Relaxed crystal structures

DyMnO3 (Pnma), relaxed in r2SCAN:
{"group": "Pnma", "cell": {"a": 5.822, "b": 7.345, "c": 5.25}, "sites": [["Dy", "4c", 0.085, 0.25, 0.4811], ["Mn", "4a", 0, 0, 0], ["O", "4c", 0.4637, 0.25, 0.6128], ["O", "8d", 0.1739, 0.5539, 0.7015]]}

CuMn4O8 (Cm), relaxed in r2SCAN:
{"group": "Cm", "cell": {"a": 9.823, "b": 5.654, "c": 4.9, "beta": 102.17}, "sites": [["Mn", "2a", 0.72, 0, 0.635], ["Cu", "2a", 0.2903, 0, 0.4506], ["Mn", "2a", 0.0084, 0, 0.5307], ["Mn", "4b", 0.0063, 0.2575, 0.0314], ["O", "4b", 0.1244, 0.2269, 0.4003], ["O", "4b", 0.8915, 0.228, 0.6612], ["O", "2a", 0.1064, 0, 0.8984], ["O", "2a", 0.9072, 0, 0.1581], ["O", "2a", 0.6109, 0, 0.9292], ["O", "2a", 0.4043, 0, 0.137]]}

CuMn2O4 (C2/m), relaxed in r2SCAN:
{"group": "C2/m", "cell": {"a": 9.925, "b": 5.972, "c": 5.996, "beta": 126.27}, "sites": [["Cu", "4i", 0.3722, 0, 0.622], ["Mn", "2a", 0, 0, 0], ["Mn", "2c", 0, 0, 0.5], ["Mn", "4e", 0.25, 0.25, 0], ["O", "4i", 0.2359, 0, 0.7645], ["O", "4i", 0.2394, 0, 0.2141], ["O", "8j", 0.0122, 0.2224, 0.7787]]}

DyMn4O8 (Cm), relaxed in r2SCAN:
{"group": "Cm", "cell": {"a": 10.086, "b": 5.771, "c": 6.052, "beta": 123.9}, "sites": [["Dy", "2a", 0, 0, 0], ["Mn", "2a", 0.2983, 0, 0.8838], ["Mn", "2a", 0.6463, 0, 0.4455], ["Mn", "4b", 0.3992, 0.2488, 0.4492], ["O", "2a", 0.0433, 0, 0.6582], ["O", "2a", 0.261, 0, 0.2432], ["O", "2a", 0.5471, 0, 0.6374], ["O", "2a", 0.7505, 0, 0.2619], ["O", "4b", 0.3212, 0.2582, 0.6691], ["O", "4b", 0.469, 0.2321, 0.2196]]}
